Relaxed point defects in NiC4O4 (Pa-3)

Each is one defect in a periodic cell, named by the atoms that it adds and removes. Nearby atoms may have rearranged, and its site needn't be the most stable one. Unless it was free, the lattice is the bulk crystal's, which may come from another functional.

Ni in place of one C atom (C31Ni9O32, charge -1, atomic moments summing to 0.6 μB), loosely relaxed in r2SCAN+rVV10:
72
Lattice="10.3817 0 0 0 10.3817 0 0 0 10.3817" pbc="T T T"
C 4.938 7.452 0.121
C 2.945 5.315 0.259
O 4.938 2.129 0.44
O 0.561 7.41 0.387
O 8.288 5.819 0.5
O 7.239 0.148 0.604
Ni 3.967 6.429 1.226
Ni 1.06 1.565 1.345
C 10.221 0.65 2.229
C 2.349 2.375 2.212
O 0.499 4.805 2.189
C 2.912 7.475 2.236
O 8.105 3.007 2.316
C 5.047 5.478 2.292
O 4.599 10.014 2.259
O 7.338 8.093 2.368
O 3.158 2.927 2.826
O 9.63 10.239 2.83
C 5.294 0.274 2.909
C 7.41 2.326 2.925
C 10.215 5.449 2.868
O 2.241 8.139 2.889
O 5.74 4.876 2.982
C 8.076 7.459 2.977
Ni 6.359 1.285 3.939
Ni 9.182 6.434 3.951
O 2.293 0.512 4.794
O 9.871 2.222 4.848
O 2.879 5.699 4.777
O 5.583 7.398 4.762
C 8.167 5.338 4.945
C 7.419 0.252 4.95
C 5.368 2.366 4.961
C 10.205 7.453 5.009
C 2.234 5.005 5.43
C 4.961 8.092 5.434
C 0.174 2.878 5.493
C 2.933 10.213 5.462
O 4.728 3.084 5.587
O 7.519 4.619 5.559
O 8.103 9.968 5.586
O 0.486 8.081 5.706
Ni 1.244 3.941 6.47
Ni 3.974 9.159 6.477
O 0.336 0.257 7.172
O 7.646 7.544 7.294
C 2.393 2.946 7.43
O 5.026 5.483 7.391
C 2.966 8.118 7.535
C 5.041 10.169 7.518
C 0.223 4.921 7.568
O 8.121 2.431 7.651
O 3.175 2.349 8.018
C 8.258 8.218 8.002
C 5.716 4.832 8.053
C 10.203 0.062 8.208
O 5.733 0.41 8.186
O 2.346 7.417 8.201
O 9.955 5.565 8.26
C 8.21 2.728 8.835
Ni 9.142 9.144 9.222
Ni 6.641 3.98 9.332
O 9.029 2.423 9.745
O 2.591 0.083 9.769
Ni 10.236 0.869 9.84
O 5.555 8.102 9.785
O 2.292 4.596 10.028
C 10.245 8.074 10.139
C 1.639 0.643 10.178
C 5.628 2.826 10.211
C 7.634 5.09 10.267
C 7.996 9.987 10.306

Ni in place of one C atom (C31Ni9O32, charge -3, atomic moments summing to 0.6 μB), loosely relaxed in r2SCAN+rVV10:
72
Lattice="10.3817 0 0 0 10.3817 0 0 0 10.3817" pbc="T T T"
C 4.956 7.468 0.143
C 2.988 5.324 0.24
O 0.602 7.356 0.31
O 5.048 2.079 0.445
O 7.575 0.142 0.631
O 8.262 5.868 0.564
Ni 3.973 6.444 1.242
Ni 1.003 1.422 1.346
C 2.234 2.391 2.098
O 0.542 4.924 2.169
C 2.908 7.476 2.249
O 4.635 10.006 2.192
C 10.24 0.585 2.348
C 5.039 5.467 2.294
O 8.132 3.039 2.364
O 7.31 8.149 2.41
O 3.04 2.976 2.717
C 5.31 0.28 2.849
C 10.219 5.518 2.85
C 7.418 2.342 2.927
O 2.242 8.131 2.92
O 5.716 4.852 2.99
C 8.059 7.505 2.992
O 9.612 10.243 3.023
Ni 6.337 1.293 3.913
Ni 9.163 6.463 3.953
O 2.366 0.545 4.791
O 5.576 7.383 4.76
C 7.391 0.266 4.939
O 9.787 2.231 4.911
C 5.321 2.361 4.923
C 8.141 5.351 4.926
O 2.815 5.656 4.858
C 10.204 7.451 5.02
C 4.983 8.092 5.442
O 7.479 4.633 5.525
C 2.181 4.95 5.512
C 2.986 10.24 5.469
C 0.094 2.848 5.586
O 4.666 3.056 5.561
O 8.072 9.976 5.573
O 0.524 8.047 5.706
Ni 4.012 9.168 6.483
Ni 1.202 3.889 6.554
O 0.535 0.263 7.134
O 7.542 7.581 7.275
O 5.023 5.477 7.371
C 2.34 2.86 7.494
C 3.003 8.113 7.529
C 5.073 10.169 7.549
O 8.224 2.443 7.58
C 0.181 4.864 7.664
O 3.136 2.241 8.04
C 8.198 8.235 7.979
C 10.292 0.051 8.113
C 5.699 4.872 8.109
O 5.749 0.4 8.238
O 2.399 7.373 8.165
O 9.916 5.519 8.345
C 8.116 2.85 8.751
Ni 9.267 9.073 9.065
Ni 6.613 4.06 9.37
Ni 10.046 0.912 9.715
O 8.951 2.519 9.7
O 2.389 10.256 9.734
O 5.561 8.127 9.807
O 2.361 4.605 9.986
C 10.336 8.014 9.99
C 1.494 0.502 10.221
C 5.658 2.882 10.245
C 7.565 5.164 10.329
C 8.398 10.185 10.252

Ni in place of one O atom (C32Ni9O31, charge +2), loosely relaxed in r2SCAN+rVV10:
72
Lattice="10.3817 0 0 0 10.3817 0 0 0 10.3817" pbc="T T T"
C 4.983 7.478 0.127
C 2.92 5.416 0.174
O 7.408 0.575 0.342
O 8.107 5.82 0.266
C 0.229 2.635 0.393
C 2.391 0.578 0.467
O 0.454 7.37 0.571
O 4.743 2.439 0.669
Ni 3.962 6.457 1.193
Ni 1.19 1.541 1.557
O 4.863 9.891 2.003
O 0.539 4.892 2.237
C 5.019 5.429 2.214
C 2.962 7.543 2.215
O 7.464 8.138 2.223
O 8.298 2.889 2.288
C 0.175 0.311 2.47
C 5.54 0.115 2.7
O 5.696 4.746 2.844
C 7.619 2.178 2.878
C 1.775 2.459 2.865
C 10.198 5.485 2.91
C 8.087 7.464 2.911
O 2.335 8.268 2.852
O 9.94 9.941 3.061
Ni 6.496 1.136 3.833
Ni 9.119 6.432 3.966
Ni 2.452 2.696 4.349
C 5.323 2.168 4.601
O 2.793 5.652 4.554
O 5.552 7.306 4.721
C 7.407 0.031 4.944
O 2.42 0.619 4.862
O 4.408 2.815 4.946
C 8.053 5.345 4.93
C 2.248 4.739 4.998
C 10.105 7.506 5.016
O 9.606 1.826 5.063
C 4.947 7.992 5.409
C 10.353 2.56 5.52
O 7.375 4.627 5.516
C 3.015 10.203 5.475
O 0.378 8.198 5.659
O 7.956 9.717 5.668
Ni 1.226 3.722 6.123
Ni 3.968 9.106 6.447
C 0.332 4.973 7.086
O 4.602 5.341 7.249
C 2.333 2.884 7.32
O 0.673 0.396 7.469
C 2.931 8.095 7.531
C 5.064 10.081 7.499
O 7.624 7.477 7.605
O 8.22 2.199 7.666
O 10.145 5.694 7.761
C 5.313 4.827 7.993
O 3 2.365 8.088
O 5.742 0.353 8.15
C 7.483 2.881 8.227
O 2.255 7.468 8.21
C 8.275 8.17 8.244
C 10.371 10.187 8.181
Ni 6.387 3.964 9.144
Ni 9.309 9.243 9.271
O 5.627 8.137 9.824
O 2.274 4.741 9.884
O 10.042 3.279 10.032
C 7.419 5.112 10.06
O 3.048 10.343 10.158
C 8.164 10.288 10.177
C 5.388 3.019 10.292
C 10.25 8.122 10.316

Ni in place of one O atom (C32Ni9O31, charge -2), loosely relaxed in r2SCAN+rVV10:
72
Lattice="10.3817 0 0 0 10.3817 0 0 0 10.3817" pbc="T T T"
O 7.724 0.704 0.153
C 4.967 7.441 0.218
C 2.316 0.209 0.26
C 0.247 2.304 0.265
C 2.891 5.36 0.275
O 8.214 5.793 0.301
O 0.586 7.725 0.28
O 4.868 2.302 0.554
Ni 1.278 1.25 1.291
Ni 3.931 6.43 1.28
O 8.008 3.041 2.179
O 0.498 4.756 2.243
O 4.642 9.975 2.182
C 0.234 0.22 2.315
C 2.337 2.25 2.333
C 2.868 7.444 2.316
O 7.455 8.137 2.272
C 4.968 5.465 2.372
C 5.322 0.244 2.843
C 7.379 2.338 2.835
C 10.181 5.378 2.911
C 8.105 7.456 2.932
O 3.045 2.884 2.978
O 2.187 8.068 2.996
O 9.939 9.929 2.955
O 5.642 4.866 3.084
Ni 6.393 1.246 3.861
Ni 9.125 6.386 3.945
O 5.228 7.804 4.512
O 9.573 2.279 4.705
C 7.49 0.169 4.797
O 2.178 0.463 4.883
O 2.755 5.303 4.857
C 5.43 2.216 5.021
C 8.081 5.355 4.977
C 10.178 7.364 5.03
C 4.651 8.406 5.321
O 8.167 9.835 5.384
C 2.184 4.529 5.514
C 0.002 2.41 5.558
O 7.396 4.715 5.639
O 0.473 7.966 5.729
O 4.842 2.846 5.779
C 2.476 0.046 5.973
Ni 1.136 3.534 6.51
Ni 3.819 9.224 6.647
Ni 0.997 1.098 6.727
O 4.7 5.585 7.338
O 7.686 7.566 7.349
O 7.952 2.239 7.383
C 0.16 4.606 7.499
C 10.378 0.081 7.636
C 2.197 2.312 7.57
C 2.91 8.031 7.595
C 4.937 10.202 7.61
C 8.371 8.313 7.904
C 7.386 2.945 8.085
C 5.36 4.991 8.063
O 9.922 5.406 8.075
O 5.721 0.405 8.229
O 2.337 7.225 8.191
O 3.088 2.28 8.354
Ni 9.424 9.424 8.822
Ni 6.427 4.035 9.146
C 8.394 0.055 9.847
O 5.648 8.066 9.918
C 0.026 8.406 9.91
O 9.949 2.977 10.014
O 2.212 4.671 10.042
O 3.006 9.895 10.046
C 7.516 5.11 10.078
C 5.46 2.993 10.235

Ni in place of one O atom (C32Ni9O31, charge +1, atomic moments summing to 0.8 μB), loosely relaxed in r2SCAN+rVV10:
72
Lattice="10.3817 0 0 0 10.3817 0 0 0 10.3817" pbc="T T T"
C 4.966 7.48 0.142
C 2.898 5.432 0.191
O 7.458 0.585 0.34
C 0.261 2.541 0.333
O 8.132 5.806 0.266
C 2.373 0.552 0.42
O 4.812 2.419 0.648
O 0.426 7.449 0.567
Ni 3.952 6.462 1.212
Ni 1.258 1.538 1.492
O 4.872 9.917 2.022
O 0.488 4.925 2.169
C 4.992 5.43 2.24
C 2.957 7.55 2.239
O 7.412 8.141 2.236
C 0.186 0.333 2.325
O 8.278 2.949 2.32
C 5.537 0.153 2.72
C 1.963 2.426 2.783
C 7.6 2.237 2.908
O 5.667 4.756 2.883
C 10.169 5.509 2.869
C 8.058 7.477 2.915
O 2.34 8.27 2.89
O 9.925 9.979 2.918
Ni 6.494 1.171 3.853
Ni 9.102 6.449 3.951
Ni 2.398 2.788 4.378
O 2.693 5.694 4.57
C 5.317 2.166 4.685
O 5.537 7.301 4.728
C 7.44 0.082 4.94
O 2.365 0.593 4.934
C 8.072 5.347 4.926
O 9.756 1.833 5.01
C 2.234 4.735 5.027
C 10.109 7.505 4.997
O 4.42 2.773 5.115
C 4.94 7.99 5.423
C 0.123 2.558 5.491
O 7.417 4.622 5.53
C 2.986 10.187 5.52
O 0.386 8.184 5.649
O 8.018 9.767 5.641
Ni 1.256 3.737 6.255
Ni 3.977 9.091 6.478
C 0.307 4.941 7.184
O 4.636 5.38 7.253
C 2.352 2.905 7.435
O 0.666 0.362 7.53
O 7.533 7.404 7.524
C 5.07 10.082 7.511
O 8.216 2.2 7.579
C 2.935 8.095 7.561
O 10.085 5.661 7.837
C 5.344 4.845 7.984
O 5.746 0.363 8.157
O 3.051 2.362 8.161
C 7.504 2.883 8.169
O 2.258 7.477 8.249
C 8.181 8.101 8.165
C 10.309 10.133 8.166
Ni 6.425 3.963 9.113
Ni 9.206 9.171 9.188
O 5.601 8.137 9.828
O 2.248 4.769 9.895
O 10.043 3.197 9.998
C 7.458 5.097 10.045
O 3.033 10.293 10.123
C 8.138 10.255 10.128
C 5.44 3.006 10.266
C 10.178 8.125 10.268

Ni in place of one O atom (C32Ni9O31, charge -1, atomic moments summing to 0.6 μB), loosely relaxed in r2SCAN+rVV10:
72
Lattice="10.3817 0 0 0 10.3817 0 0 0 10.3817" pbc="T T T"
O 7.734 0.668 0.127
C 4.978 7.443 0.216
C 2.307 0.2 0.277
C 0.244 2.315 0.254
C 2.896 5.366 0.284
O 8.228 5.813 0.285
O 0.545 7.667 0.324
O 4.891 2.327 0.563
Ni 1.262 1.256 1.283
Ni 3.943 6.433 1.28
O 8.003 3.028 2.188
O 0.477 4.761 2.216
O 4.63 9.978 2.172
C 0.219 0.226 2.308
C 2.325 2.263 2.316
C 2.877 7.453 2.305
O 7.44 8.148 2.272
C 4.97 5.469 2.38
C 5.308 0.246 2.834
C 7.37 2.328 2.843
C 10.16 5.386 2.88
C 8.09 7.46 2.922
O 3.025 2.899 2.967
O 2.194 8.08 2.982
O 9.928 9.934 2.952
O 5.636 4.867 3.098
Ni 6.376 1.241 3.868
Ni 9.113 6.386 3.931
O 5.188 7.793 4.573
O 9.668 2.255 4.695
C 7.465 0.156 4.796
O 2.215 0.486 4.788
O 2.771 5.334 4.851
C 5.414 2.218 5.022
C 8.07 5.352 4.957
C 10.169 7.369 4.998
C 4.585 8.381 5.364
O 8.151 9.827 5.379
C 0.08 2.399 5.546
C 2.194 4.562 5.49
O 7.395 4.702 5.62
O 0.467 7.975 5.695
O 4.816 2.838 5.781
C 2.476 10.374 5.834
Ni 1.183 3.545 6.523
Ni 3.713 9.224 6.659
Ni 1.037 1.127 6.786
O 4.722 5.613 7.339
O 7.702 7.575 7.346
O 7.988 2.238 7.405
C 0.191 4.63 7.501
C 2.225 2.402 7.639
C 2.826 8.007 7.628
C 4.855 10.191 7.628
C 0.141 10.364 7.708
C 8.403 8.3 7.903
C 7.404 2.951 8.088
C 5.381 5.009 8.057
O 9.947 5.424 8.06
O 5.645 0.398 8.225
O 2.287 7.173 8.209
O 3.078 2.341 8.443
Ni 9.479 9.406 8.822
Ni 6.443 4.047 9.137
C 8.409 0.018 9.836
O 5.661 8.066 9.916
C 10.38 8.345 9.949
O 9.957 2.991 9.992
O 2.216 4.681 10.048
C 7.533 5.123 10.066
O 2.993 9.881 10.063
C 5.482 3.014 10.238

Ni in place of one O atom (C32Ni9O31, charge -3, atomic moments summing to 0.6 μB), relaxed in r2SCAN+rVV10:
72
Lattice="10.3817 0 0 0 10.3817 0 0 0 10.3817" pbc="T T T"
C 2.298 0.199 0.209
O 7.682 0.683 0.211
C 0.22 2.291 0.203
C 4.951 7.445 0.196
C 2.871 5.376 0.271
O 8.22 5.799 0.298
O 0.572 7.655 0.344
O 4.879 2.302 0.553
Ni 1.256 1.244 1.235
Ni 3.934 6.429 1.272
O 8.036 3.056 2.208
O 4.676 9.987 2.177
C 0.224 0.212 2.268
C 2.325 2.243 2.267
O 0.515 4.749 2.259
C 2.869 7.437 2.316
O 7.448 8.117 2.3
C 4.965 5.466 2.367
C 5.354 0.25 2.845
C 7.411 2.345 2.862
O 3.044 2.876 2.902
C 10.199 5.369 2.93
O 9.938 9.915 2.911
C 8.103 7.434 2.954
O 2.179 8.047 2.999
O 5.635 4.872 3.089
Ni 6.421 1.248 3.874
Ni 9.13 6.368 3.961
O 5.193 7.845 4.513
O 2.293 0.397 4.691
C 7.524 0.171 4.812
O 9.642 2.168 4.772
O 2.778 5.288 4.782
C 5.446 2.211 5.031
C 8.098 5.329 4.994
C 10.176 7.362 5.047
C 4.617 8.467 5.315
C 2.201 4.51 5.445
O 8.188 9.827 5.399
C 0.086 2.244 5.63
O 7.407 4.686 5.647
O 0.463 7.974 5.744
O 4.858 2.848 5.782
C 2.391 0.158 5.866
Ni 1.196 3.549 6.502
Ni 3.781 9.307 6.613
Ni 1.006 1.147 6.91
O 7.695 7.562 7.306
O 7.948 2.228 7.384
C 0.146 4.597 7.425
O 4.669 5.564 7.35
C 2.251 2.371 7.624
C 2.868 8.137 7.568
C 4.878 10.299 7.574
C 0.045 0.107 7.847
C 8.367 8.286 7.915
O 9.875 5.376 8.007
C 7.389 2.94 8.085
C 5.343 4.978 8.069
O 5.677 0.473 8.209
O 2.322 7.324 8.188
O 3.177 2.379 8.379
Ni 9.37 9.345 8.929
Ni 6.434 4.038 9.146
C 8.347 0.009 9.915
O 5.619 8.073 9.887
O 9.914 2.985 9.983
O 2.175 4.702 10.042
C 10.358 8.328 9.987
O 3.008 9.873 10.033
C 7.527 5.114 10.069
C 5.475 2.994 10.237

C in place of one Ni atom (C33Ni7O32, charge +2, atomic moments summing to 1.7 μB), loosely relaxed in r2SCAN+rVV10:
72
Lattice="10.3817 0 0 0 10.3817 0 0 0 10.3817" pbc="T T T"
O 10.298 2.363 0.053
C 2.932 5.206 0.102
O 7.388 0.544 0.246
O 0.504 7.443 0.434
O 4.519 2.154 0.465
O 8.3 5.614 0.468
Ni 4.248 6.154 0.926
C 0.468 2.127 1.035
C 3.207 7.234 1.982
O 4.714 9.941 2.146
C 0.955 1.645 2.216
O 8.256 2.833 2.232
C 5.211 5.29 2.213
O 7.411 8.06 2.177
O 0.541 4.732 2.34
O 2.552 7.905 2.629
O 9.844 10.083 2.59
C 2.049 2.308 2.714
C 5.378 0.213 2.82
C 0.311 0.466 2.794
C 7.517 2.218 2.868
O 2.949 2.975 2.946
C 8.082 7.432 2.866
C 10.217 5.41 2.954
O 5.786 4.781 3.056
Ni 6.417 1.228 3.874
Ni 9.147 6.447 3.931
O 2.279 0.58 4.523
O 5.512 7.451 4.546
O 2.818 5.679 4.696
C 7.423 0.155 4.911
O 9.84 2.158 4.902
C 5.448 2.294 4.946
C 10.145 7.585 4.903
C 8.142 5.436 5.028
C 4.898 8.147 5.221
C 2.9 10.278 5.223
C 2.178 5.017 5.384
C 0.134 2.875 5.499
O 0.402 8.335 5.492
O 4.843 2.984 5.638
O 8.081 9.862 5.564
O 7.51 4.778 5.726
Ni 3.891 9.217 6.257
Ni 1.2 3.95 6.447
O 4.736 5.664 7.223
C 2.85 8.149 7.274
C 4.939 10.216 7.33
O 0.495 0.426 7.36
C 2.297 2.934 7.441
O 7.518 7.414 7.429
C 0.161 4.909 7.556
O 7.938 2.502 7.825
O 2.212 7.451 7.924
O 5.597 0.495 7.999
O 2.989 2.291 8.096
C 5.248 5.129 8.089
C 8.177 8.089 8.084
C 10.223 10.163 8.05
O 9.846 5.462 8.281
C 7.213 3.145 8.42
Ni 9.192 9.153 9.121
Ni 6.107 4.219 9.427
O 5.659 8.254 9.761
O 3.07 9.654 9.851
O 2.06 4.609 10.046
C 8.1 10.22 10.062
C 2.293 0.009 10.225
C 10.219 8.117 10.164
C 5.128 2.962 10.315
C 7.418 5.111 10.33
C 5.142 7.418 10.338

C in place of one Ni atom (C33Ni7O32, charge -2), loosely relaxed in r2SCAN+rVV10:
72
Lattice="10.3817 0 0 0 10.3817 0 0 0 10.3817" pbc="T T T"
C 10.06 7.774 0.063
C 2.948 5.485 0.196
C 4.981 7.538 0.225
O 7.582 0.646 0.469
O 4.705 2.276 0.535
O 8.073 5.546 0.466
O 0.307 6.971 0.618
C 0.925 2.46 0.789
C 1.012 0.199 1.321
Ni 3.987 6.476 1.277
C 1.564 1.581 1.658
O 0.292 9.935 2.074
O 4.74 9.961 2.141
O 8.114 3.102 2.28
C 4.991 5.437 2.321
O 7.506 8.188 2.31
C 2.948 7.487 2.353
O 2.351 1.779 2.598
O 0.798 4.85 2.609
C 5.385 0.261 2.797
C 7.444 2.381 2.868
C 8.195 7.527 2.948
O 5.631 4.773 3.01
C 10.368 5.48 3.115
O 2.317 8.083 3.103
Ni 6.429 1.275 3.855
Ni 9.19 6.492 4.029
C 7.591 0.226 4.73
O 9.938 2.243 4.689
O 5.568 7.579 4.741
O 3.055 5.57 4.815
C 5.413 2.23 4.968
C 8.091 5.465 4.992
C 10.17 7.543 5.105
O 1.972 0.485 5.182
O 8.375 9.957 5.256
C 0.235 2.867 5.372
C 2.345 4.911 5.437
C 4.92 8.199 5.464
O 7.385 4.797 5.607
O 4.773 2.861 5.686
C 2.742 10.208 5.711
O 0.432 8.187 5.802
Ni 1.249 3.912 6.424
Ni 3.908 9.146 6.588
O 7.849 2.141 7.275
O 7.765 7.94 7.282
C 0.158 4.964 7.394
O 4.73 5.646 7.39
C 2.272 2.918 7.528
C 2.881 8.042 7.57
C 4.913 10.14 7.688
C 7.308 2.821 8.022
O 9.833 5.671 7.957
O 0.764 0.383 8.073
C 5.36 4.964 8.07
O 2.217 7.305 8.145
C 8.429 8.44 8.097
O 3.011 2.363 8.205
O 5.556 0.395 8.393
Ni 6.356 3.909 9.108
C 0.478 10.175 9.106
O 9.732 3.087 9.385
Ni 9.29 9.067 9.512
O 2.321 4.859 9.851
O 5.618 8.189 9.909
C 7.443 4.899 10.141
C 0.092 2.698 10.248
C 5.342 2.902 10.198
O 2.5 9.516 10.214
C 1.422 10.121 10.296
C 8.265 10.232 10.349

C in place of one Ni atom (C33Ni7O32, charge +1, atomic moments summing to 0.6 μB), loosely relaxed in r2SCAN+rVV10:
72
Lattice="10.3817 0 0 0 10.3817 0 0 0 10.3817" pbc="T T T"
O 10.363 2.378 0.043
C 4.944 7.422 0.117
O 7.367 0.474 0.309
C 2.872 5.331 0.302
O 4.576 2.31 0.435
O 8.122 5.579 0.473
O 0.348 7.367 0.486
C 0.553 2.165 1.018
Ni 3.928 6.44 1.23
O 4.64 10.092 2.128
C 1.032 1.681 2.192
O 8.296 2.842 2.23
C 2.894 7.535 2.209
O 7.426 8.113 2.164
O 0.519 4.708 2.341
C 5.019 5.464 2.268
O 9.901 10.147 2.571
C 2.113 2.35 2.682
C 5.348 0.315 2.803
C 0.389 0.509 2.777
C 8.088 7.46 2.838
O 2.227 8.253 2.81
C 7.536 2.254 2.864
O 3.001 3.023 2.937
O 5.738 4.825 2.896
C 10.202 5.412 2.931
Ni 6.419 1.28 3.869
Ni 9.14 6.459 3.903
O 2.337 0.632 4.561
O 5.573 7.439 4.603
O 2.841 5.749 4.821
C 7.419 0.189 4.885
O 9.907 2.173 4.861
C 5.44 2.355 4.923
C 8.106 5.415 4.941
C 10.118 7.579 4.906
C 4.912 8.123 5.243
C 2.932 10.292 5.246
C 0.177 2.875 5.503
C 2.212 5.041 5.472
O 0.368 8.307 5.528
O 8.065 9.872 5.527
O 4.794 3.029 5.591
O 7.468 4.72 5.595
Ni 3.892 9.201 6.259
Ni 1.215 3.941 6.483
C 2.838 8.129 7.257
O 0.504 0.373 7.379
O 4.765 5.611 7.411
O 7.49 7.429 7.377
C 4.974 10.135 7.354
O 8.18 2.196 7.53
C 2.31 2.902 7.464
C 0.185 4.903 7.601
O 2.185 7.437 7.898
O 5.676 0.349 8.036
O 2.991 2.227 8.095
C 5.415 4.94 8.079
C 8.134 8.092 8.057
C 10.202 10.127 8.057
C 7.475 2.849 8.159
O 9.89 5.497 8.311
Ni 9.156 9.128 9.115
Ni 6.41 3.899 9.153
O 5.603 8.034 9.787
O 3.075 9.698 9.781
O 2.206 4.581 10.119
C 8.063 10.176 10.079
C 2.294 0.019 10.204
C 5.307 2.913 10.163
C 7.445 4.927 10.195
C 10.118 8.061 10.186

C in place of one Ni atom (C33Ni7O32, charge -1, atomic moments summing to 0.7 μB), loosely relaxed in r2SCAN+rVV10:
72
Lattice="10.3817 0 0 0 10.3817 0 0 0 10.3817" pbc="T T T"
C 8.176 10.157 0.024
C 10.085 7.737 0.098
C 2.981 5.487 0.189
C 5.039 7.513 0.229
O 8.063 5.568 0.425
O 7.487 0.566 0.501
O 4.657 2.271 0.499
O 0.34 6.948 0.644
C 1.135 2.432 0.774
C 1.028 0.25 1.328
Ni 4.012 6.482 1.271
C 1.674 1.584 1.725
O 0.174 10.041 1.96
O 4.715 9.983 2.128
O 8.117 3.074 2.248
C 5.012 5.451 2.333
C 2.971 7.485 2.337
O 7.525 8.164 2.312
O 0.733 4.771 2.609
O 2.433 1.766 2.672
C 5.367 0.27 2.794
C 7.435 2.378 2.855
O 5.656 4.804 3.031
C 8.193 7.497 2.967
C 10.331 5.425 3.131
O 2.328 8.106 3.057
Ni 6.419 1.28 3.849
Ni 9.186 6.467 4.048
C 7.577 0.239 4.734
O 9.952 2.258 4.669
O 5.582 7.584 4.713
O 3.044 5.585 4.801
C 5.395 2.237 4.962
C 8.078 5.455 5.021
C 10.169 7.524 5.111
O 1.965 0.468 5.191
O 8.362 9.976 5.268
C 0.231 2.891 5.361
C 2.338 4.934 5.433
C 4.931 8.194 5.439
O 7.366 4.8 5.642
O 4.743 2.856 5.678
C 2.754 10.198 5.702
O 0.417 8.186 5.805
Ni 1.239 3.932 6.423
Ni 3.923 9.14 6.573
O 7.894 2.149 7.31
O 7.779 7.939 7.27
C 0.161 4.969 7.413
O 4.726 5.635 7.373
C 2.241 2.897 7.502
C 2.903 8.051 7.565
C 4.947 10.123 7.665
C 7.315 2.826 8.033
O 9.839 5.653 8.01
O 0.507 0.434 8.102
C 5.351 4.951 8.055
C 8.427 8.41 8.099
O 2.926 2.262 8.168
O 2.224 7.358 8.179
O 5.603 0.357 8.379
Ni 6.343 3.902 9.102
C 0.324 10.196 9.109
O 9.819 3.04 9.5
Ni 9.252 9.022 9.559
O 2.346 4.867 9.846
O 5.702 8.141 9.914
O 2.545 9.826 10.01
C 7.419 4.905 10.125
C 5.309 2.898 10.175
C 0.229 2.675 10.314
C 1.439 10.238 10.278

C in place of one O atom (C33Ni8O31, charge +2), loosely relaxed in r2SCAN+rVV10:
72
Lattice="10.3817 0 0 0 10.3817 0 0 0 10.3817" pbc="T T T"
C 5.298 3.048 0.05
C 5.111 7.508 0.053
O 0.656 7.524 0.328
C 2.303 0.482 0.373
O 7.42 0.523 0.387
C 0.359 2.536 0.367
O 8.333 5.821 0.353
O 4.682 2.324 0.688
Ni 4.151 6.293 0.998
Ni 1.216 1.423 1.529
O 0.622 5.128 1.973
C 3.082 7.346 2.015
O 4.736 9.886 2.101
C 5.102 5.33 2.207
C 0.262 0.085 2.299
O 8.234 2.814 2.404
O 7.438 8.026 2.388
O 2.416 8.018 2.658
C 5.382 0.122 2.82
C 10.311 5.556 2.782
O 10.022 9.699 2.872
C 7.503 2.143 2.986
C 1.321 2.367 3.045
O 5.666 4.747 3.016
C 8.129 7.371 3.025
Ni 6.399 1.099 3.942
Ni 9.24 6.33 4.006
C 0.967 2.848 4.187
O 3.201 5.922 4.642
O 2.156 0.041 4.655
C 7.429 0.001 4.933
C 5.383 2.211 4.925
O 5.834 7.331 4.918
C 8.149 5.245 4.957
C 10.343 2.572 5.067
C 2.455 5.194 5.103
C 10.194 7.418 5.088
C 2.96 9.979 5.343
O 9.352 2.099 5.476
O 4.736 2.951 5.519
C 5.201 8.069 5.526
O 8.12 9.684 5.526
O 7.439 4.594 5.577
Ni 1.268 3.957 5.793
O 0.435 8.093 5.773
Ni 4.122 9.177 6.452
C 2.191 2.895 6.989
C 0.19 4.845 6.979
O 4.721 5.506 7.276
O 0.518 0.485 7.366
C 3.096 8.16 7.516
C 5.009 10.339 7.51
O 7.583 7.363 7.56
O 2.78 2.37 7.811
O 9.971 5.351 7.806
O 8.082 2.31 7.947
C 5.322 5.013 8.116
C 10.224 10.242 8.054
O 5.526 0.69 8.225
O 2.414 7.512 8.174
C 8.208 8.112 8.165
C 7.375 3.021 8.493
Ni 9.222 9.23 9.146
Ni 6.289 4.159 9.395
O 2.266 4.795 9.655
O 5.657 8.332 9.859
O 10.142 3.203 10.042
O 2.893 10.233 10.008
C 10.313 8.196 10.124
C 8.126 10.248 10.145
C 7.496 5.206 10.251
C 3.008 5.347 10.331

C in place of one O atom (C33Ni8O31, charge -2), loosely relaxed in r2SCAN+rVV10:
72
Lattice="10.3817 0 0 0 10.3817 0 0 0 10.3817" pbc="T T T"
C 2.316 0.223 0.17
C 2.896 5.359 0.247
C 4.956 7.44 0.192
O 7.529 0.6 0.338
C 0.205 2.335 0.256
O 8.123 5.734 0.377
O 4.805 2.221 0.451
O 0.454 7.573 0.454
Ni 1.288 1.265 1.224
Ni 3.945 6.416 1.263
C 0.244 0.2 2.19
C 2.342 2.265 2.246
O 8.03 3.047 2.216
O 4.682 9.961 2.232
O 0.554 4.81 2.286
C 4.996 5.431 2.321
C 2.908 7.431 2.314
O 7.416 8.121 2.29
O 9.949 9.891 2.813
C 5.359 0.24 2.885
C 7.404 2.339 2.867
O 3.042 2.898 2.905
C 10.226 5.431 2.941
C 8.107 7.466 2.935
O 5.673 4.817 3.017
O 2.256 8.064 3.014
Ni 6.423 1.251 3.899
Ni 9.145 6.431 3.958
O 9.875 2.134 4.501
O 2.156 0.455 4.74
C 7.539 0.195 4.827
O 5.524 7.497 4.764
C 5.46 2.25 5.04
O 2.993 5.325 4.985
C 8.104 5.397 4.983
C 10.175 7.446 5.02
C 0.092 2.781 5.265
O 8.258 9.887 5.393
C 2.805 10.21 5.449
C 4.882 8.161 5.453
C 2.281 4.63 5.595
O 7.409 4.748 5.626
O 0.46 8.092 5.691
O 4.877 2.901 5.78
Ni 1.04 3.691 6.412
Ni 3.86 9.193 6.485
O 8.002 2.25 7.347
O 7.691 7.646 7.343
C 1.765 2.206 7.543
C 0.134 4.701 7.516
O 4.706 5.694 7.464
C 2.843 8.132 7.525
C 4.887 10.224 7.538
C 0.925 1.082 7.854
O 2.912 2.218 8.039
C 8.372 8.349 7.965
C 7.419 2.931 8.06
C 5.369 5.01 8.103
C 0.138 0.207 8.24
O 5.597 0.457 8.197
O 9.903 5.403 8.216
O 2.225 7.424 8.181
Ni 6.418 3.984 9.125
Ni 9.309 9.349 9.08
O 5.608 8.077 9.876
O 2.216 4.681 10.007
O 3.011 9.849 10.038
O 9.854 3.044 10.113
C 7.472 5.041 10.114
C 10.274 8.286 10.113
C 8.233 10.332 10.064
C 5.428 2.915 10.162
